Relaxed surfaces of In3O2 (P-3m1)

Miller indices refer to the conventional cell with roughly a = 3.3 Å, c = 9.2 Å. A slab's termination, or an adsorbate's site, needn't be the most stable one. Unless it was free, the lattice is the bulk crystal's, which may come from another functional.

A (0001) slab (6 In and 4 O atoms), relaxed in PBEsol:
10
Lattice="3.2648 0 0 -1.6324 2.8274 0 0 0 30.7486" pbc="T T F"
In 1.632 0.942 7.221
O 1.632 0.942 9.429
In 0 0 10.546
O 0 1.885 11.641
In 0 1.885 13.884
In 1.632 0.942 16.865
O 1.632 0.942 19.108
In 0 0 20.203
O 0 1.885 21.319
In 0 1.885 23.528
